Relaxed structures: Pm-3m LaPd3(110) on Im-3m Ta(110)

2 cells of LaPd3(110) on 6 of Ta(110), with [1-10] along [1-1-1]; the film is strained by −3.6% and −3.6% in the plane and +4.5% along its normal. The learned potential PET-MAD placed the film on the substrate, for up to three pairs of terminations. DFT then relaxed up to 6 Å on each side of the interface, with the rest of the substrate held and the rest of the film rigid, and the same atoms of each slab alone.

The interface (8 La, 24 Pd and 30 Ta atoms), relaxed in r2SCAN+rVV10:
62
Lattice="-5.7054 0 0 0 -8.0687 0 0 0 35.84" pbc="T T F"
Ta -3.803 -5.382 6.879
Ta -0.95 -5.382 6.879
Ta -4.754 -2.692 6.879
Ta -1.901 -2.692 6.879
Ta -5.705 -0.003 6.879
Ta -2.852 -0.003 6.879
Ta -4.754 -6.725 9.084
Ta -1.901 -6.725 9.084
Ta -2.852 -4.035 9.084
Ta 0 -4.035 9.084
Ta -3.803 -1.346 9.084
Ta -0.951 -1.346 9.084
Ta -3.804 -5.379 11.448
Ta -0.951 -5.379 11.448
Ta -4.755 -2.69 11.448
Ta -1.902 -2.69 11.448
Ta -2.853 0 11.448
Ta 0 0 11.448
Ta -3.804 -1.344 13.683
Ta -0.951 -1.344 13.685
Ta -4.765 -6.711 13.797
Ta -1.908 -6.704 13.8
Ta -5.702 -4.053 13.8
Ta -2.845 -4.046 13.798
Ta -4.61 -2.643 15.972
Ta -1.769 -2.604 16.006
Ta -0.134 -0.082 16.006
Ta -2.999 -0.043 15.972
Ta -3.809 -5.378 16.163
Ta -0.956 -5.377 16.178
Pd -2.113 -7.112 18.13
Pd -5.118 -7.002 18.14
Pd -2.512 -3.743 18.138
Pd -5.517 -3.634 18.126
Pd -0.96 -1.339 19.21
La -3.814 -1.338 19.348
Pd -0.962 -5.371 19.838
La -3.815 -5.372 19.926
Pd -5.243 -7.485 21.126
Pd -2.376 -7.492 21.137
Pd -5.255 -3.252 21.137
Pd -2.388 -3.259 21.127
Pd -3.815 -1.337 22.681
La -0.963 -1.337 22.707
Pd -3.815 -5.372 22.793
La -0.963 -5.372 22.754
Pd -5.247 -7.388 24.265
Pd -2.383 -7.39 24.267
Pd -5.247 -3.354 24.265
Pd -2.383 -3.355 24.267
La -3.815 -5.372 25.768
La -3.815 -1.338 25.768
Pd -0.964 -5.371 25.876
Pd -0.964 -1.337 25.876
Pd -5.282 -7.389 27.407
Pd -2.349 -7.388 27.412
Pd -5.282 -3.355 27.407
Pd -2.349 -3.353 27.412
Pd -3.817 -5.372 28.69
Pd -3.817 -1.338 28.69
La -0.962 -5.37 28.946
La -0.962 -1.336 28.946

The strained slab of Pm-3m LaPd3(110) alone (8 La and 24 Pd atoms), relaxed in r2SCAN+rVV10:
32
Lattice="-5.7054 0 0 0 -8.0687 0 0 0 24" pbc="T T F"
Pd -5.32 -7.385 6.69
Pd -2.317 -7.385 6.69
Pd -5.32 -3.352 6.69
Pd -2.317 -3.352 6.69
La -3.818 -5.368 7.932
La -3.818 -1.334 7.927
Pd -0.966 -5.368 8.081
Pd -0.966 -1.334 8.081
Pd -5.235 -7.386 9.578
Pd -2.401 -7.386 9.577
Pd -5.235 -3.351 9.578
Pd -2.401 -3.351 9.578
Pd -3.818 -5.369 11.091
La -0.966 -5.368 11.085
Pd -3.818 -1.334 11.09
La -0.965 -1.334 11.086
Pd -5.249 -7.385 12.616
Pd -2.385 -7.387 12.618
Pd -5.249 -3.351 12.616
Pd -2.385 -3.352 12.618
La -3.817 -5.369 14.119
La -3.817 -1.335 14.119
Pd -0.965 -5.368 14.227
Pd -0.965 -1.334 14.227
Pd -5.284 -7.386 15.758
Pd -2.351 -7.385 15.763
Pd -5.284 -3.352 15.758
Pd -2.351 -3.35 15.763
Pd -3.818 -5.369 17.041
Pd -3.818 -1.335 17.041
La -0.964 -5.367 17.296
La -0.964 -1.333 17.296

The interface (8 La, 24 Pd and 30 Ta atoms), relaxed in r2SCAN+rVV10:
62
Lattice="-5.7054 0 0 0 -8.0687 0 0 0 35.84" pbc="T T F"
Ta -3.803 -5.382 6.578
Ta -0.95 -5.382 6.578
Ta -4.754 -2.692 6.578
Ta -1.901 -2.692 6.578
Ta -5.705 -0.003 6.578
Ta -2.852 -0.003 6.578
Ta -4.754 -6.725 8.783
Ta -1.901 -6.725 8.783
Ta -2.852 -4.035 8.783
Ta 0 -4.035 8.783
Ta -3.803 -1.346 8.783
Ta -0.951 -1.346 8.783
Ta -3.804 -5.379 11.147
Ta -0.951 -5.379 11.147
Ta -4.755 -2.69 11.147
Ta -1.902 -2.69 11.147
Ta -2.853 0 11.147
Ta 0 0 11.147
Ta -4.777 -6.753 13.443
Ta -1.921 -6.749 13.469
Ta -5.697 -4.037 13.463
Ta -2.846 -4.037 13.46
Ta -3.772 -1.329 13.451
Ta -0.923 -1.331 13.474
Ta -3.866 -5.433 15.659
Ta -0.99 -5.43 15.713
Ta -4.679 -2.661 15.681
Ta -1.842 -2.651 15.725
Ta -5.673 0 15.822
Ta -2.848 -0.021 15.823
Pd -2.736 -4.194 17.708
Pd -0.089 -3.949 17.736
Pd -1.702 -6.777 18.034
Pd -1.042 -1.307 18.036
La -4.51 -6.275 18.847
La -3.936 -1.909 18.861
Pd -2.738 -8.067 20.434
Pd -2.794 -4.156 20.43
Pd -5.564 -4.058 20.454
Pd -5.629 -0.129 20.462
Pd -4.201 -6.129 21.936
La -1.335 -6.087 21.945
Pd -4.16 -2.078 21.94
La -1.333 -2.12 21.937
Pd -5.608 -4.103 23.475
Pd -2.757 -4.104 23.476
Pd -5.608 -0.068 23.475
Pd -2.757 -0.07 23.476
La -4.181 -6.121 24.99
La -4.181 -2.087 24.99
Pd -1.332 -6.119 25.06
Pd -1.332 -2.084 25.06
Pd -5.642 -4.103 26.542
Pd -5.642 -0.068 26.542
Pd -2.693 -4.102 26.56
Pd -2.693 -0.067 26.56
Pd -4.119 -6.121 27.886
Pd -4.119 -2.086 27.886
La -1.373 -6.12 28.332
La -1.373 -2.085 28.332
Pd -5.169 -4.105 29.267
Pd -5.169 -0.071 29.267

The strained slab of Pm-3m LaPd3(110) alone (8 La and 24 Pd atoms), relaxed in r2SCAN+rVV10:
32
Lattice="-5.7054 0 0 0 -8.0687 0 0 0 25.6" pbc="T T F"
Pd -5.642 -4.132 6.968
Pd -2.662 -4.133 6.976
La -4.155 -6.217 8.107
La -4.157 -2.047 8.116
Pd -1.302 -6.226 8.327
Pd -1.302 -2.038 8.326
Pd -5.562 -4.133 9.742
Pd -2.752 -4.133 9.745
Pd -5.558 -0.097 9.744
Pd -2.75 -0.097 9.748
Pd -4.153 -6.144 11.254
La -1.301 -6.137 11.31
Pd -4.153 -2.12 11.255
La -1.301 -2.128 11.309
Pd -5.576 -4.131 12.813
Pd -2.725 -4.133 12.814
Pd -5.576 -0.097 12.813
Pd -2.725 -0.099 12.814
La -4.149 -6.15 14.328
La -4.149 -2.116 14.328
Pd -1.3 -6.147 14.398
Pd -1.3 -2.113 14.398
Pd -5.611 -4.131 15.88
Pd -2.662 -4.131 15.898
Pd -5.611 -0.097 15.88
Pd -2.662 -0.096 15.898
Pd -4.087 -6.15 17.224
Pd -4.087 -2.115 17.224
La -1.341 -6.149 17.67
La -1.341 -2.114 17.67
Pd -5.138 -4.134 18.605
Pd -5.138 -0.1 18.605

The interface (8 La, 24 Pd and 30 Ta atoms), relaxed in r2SCAN+rVV10:
62
Lattice="-5.7054 0 0 0 -8.0687 0 0 0 35.84" pbc="T T F"
Ta -3.803 -5.382 6.66
Ta -0.95 -5.382 6.66
Ta -4.754 -2.692 6.66
Ta -1.901 -2.692 6.66
Ta -5.705 -0.003 6.66
Ta -2.852 -0.003 6.66
Ta -4.754 -6.725 8.866
Ta -1.901 -6.725 8.866
Ta -2.852 -4.035 8.866
Ta 0 -4.035 8.866
Ta -3.803 -1.346 8.866
Ta -0.951 -1.346 8.866
Ta -3.804 -5.379 11.23
Ta -0.951 -5.379 11.23
Ta -4.755 -2.69 11.23
Ta -1.902 -2.69 11.23
Ta -2.853 0 11.23
Ta 0 0 11.23
Ta -1.908 -6.727 13.543
Ta -2.85 -4.027 13.546
Ta -3.805 -1.355 13.535
Ta -4.766 -6.73 13.571
Ta 0 -4.024 13.576
Ta -0.953 -1.348 13.552
Ta -2.939 -8.047 15.733
Ta -0.963 -5.412 15.82
Ta -3.841 -5.337 15.768
Ta -1.836 -2.705 15.826
Ta -4.68 -2.645 15.875
Ta -0.089 -0.033 15.871
Pd -5.169 -6.676 17.937
Pd -5.625 -3.807 17.969
La -2.604 -5.051 18.697
La -2.63 -0.998 18.677
Pd -1.119 -7.064 20.207
Pd -4.028 -3.027 20.208
Pd -3.919 -7.069 20.348
Pd -1.216 -3.012 20.264
La -5.439 -5.037 21.738
La -5.44 -1.015 21.746
Pd -2.579 -1.02 21.747
Pd -2.578 -5.031 21.762
Pd -4.011 -7.062 23.287
Pd -1.164 -7.06 23.265
Pd -4.006 -3.026 23.275
Pd -1.157 -3.025 23.283
Pd -5.439 -5.042 24.798
La -2.585 -5.045 24.849
Pd -5.439 -1.007 24.798
La -2.585 -1.011 24.849
Pd -4.043 -7.06 26.312
Pd -1.129 -7.059 26.309
Pd -4.043 -3.026 26.312
Pd -1.129 -3.025 26.309
Pd -2.587 -5.042 27.811
Pd -2.587 -1.008 27.811
La -5.44 -5.046 28.022
La -5.44 -1.012 28.022
Pd -3.938 -7.062 29.196
Pd -1.242 -7.062 29.191
Pd -3.938 -3.028 29.196
Pd -1.242 -3.027 29.191

The strained slab of Pm-3m LaPd3(110) alone (8 La and 24 Pd atoms), relaxed in r2SCAN+rVV10:
32
Lattice="-5.7054 0 0 0 -8.0687 0 0 0 24" pbc="T T F"
La -2.598 -5.043 6.753
La -2.598 -1.008 6.753
Pd -5.452 -5.043 6.946
Pd -5.452 -1.009 6.946
Pd -4.003 -7.06 8.232
Pd -1.193 -7.06 8.233
Pd -4.003 -3.026 8.232
Pd -1.193 -3.026 8.233
Pd -2.598 -5.043 9.786
Pd -2.598 -1.009 9.786
La -5.45 -5.043 9.902
La -5.45 -1.009 9.902
Pd -4.014 -7.06 11.374
Pd -1.182 -7.06 11.373
Pd -4.014 -3.026 11.374
Pd -1.182 -3.026 11.373
Pd -5.451 -5.041 12.895
La -2.598 -5.045 12.946
Pd -5.451 -1.007 12.895
La -2.598 -1.01 12.946
Pd -4.055 -7.06 14.409
Pd -1.141 -7.059 14.406
Pd -4.055 -3.025 14.409
Pd -1.141 -3.025 14.406
Pd -2.599 -5.042 15.908
Pd -2.599 -1.007 15.908
La -5.453 -5.046 16.119
La -5.453 -1.012 16.119
Pd -3.95 -7.062 17.293
Pd -1.255 -7.061 17.288
Pd -3.95 -3.027 17.293
Pd -1.255 -3.027 17.288
